Relaxed surfaces of AsSi2Zr3S3 (Pmmn)

Miller indices refer to the conventional cell with roughly a = 10.8 Å, b = 3.6 Å, c = 8.0 Å. A slab's termination, or an adsorbate's site, needn't be the most stable one. Unless it was free, the lattice is the bulk crystal's, which may come from another functional.

A (001) slab (4 As, 12 S, 8 Si and 12 Zr atoms), relaxed in r2SCAN:
36
Lattice="3.607 0 0 0 10.8563 0 0 0 29.0603" pbc="T T F"
S 0.902 0.925 7.416
S 0.902 4.503 7.416
S 0.902 8.142 7.424
Zr 2.705 2.714 8.426
Zr 2.705 6.31 8.39
Zr 2.705 9.974 8.39
Si 2.705 0.826 10.524
As 0.902 2.714 10.533
Si 2.705 4.602 10.524
Si 0.902 6.253 10.512
As 2.705 8.142 10.506
Si 0.902 10.031 10.512
Zr 0.902 0.891 12.683
Zr 0.902 4.537 12.683
Zr 0.902 8.142 12.66
S 2.705 2.714 13.547
S 2.705 6.338 13.545
S 2.705 9.946 13.545
S 0.902 0.91 15.515
S 0.902 4.518 15.515
S 0.902 8.142 15.513
Zr 2.705 2.714 16.4
Zr 2.705 6.319 16.377
Zr 2.705 9.965 16.377
Si 2.705 0.825 18.548
Si 2.705 4.603 18.548
Si 0.902 6.255 18.536
As 2.705 8.142 18.527
Si 0.902 10.03 18.536
As 0.902 2.714 18.554
Zr 0.902 8.142 20.635
Zr 0.902 0.882 20.671
Zr 0.902 4.546 20.671
S 2.705 2.714 21.637
S 2.705 6.353 21.644
S 2.705 9.931 21.644
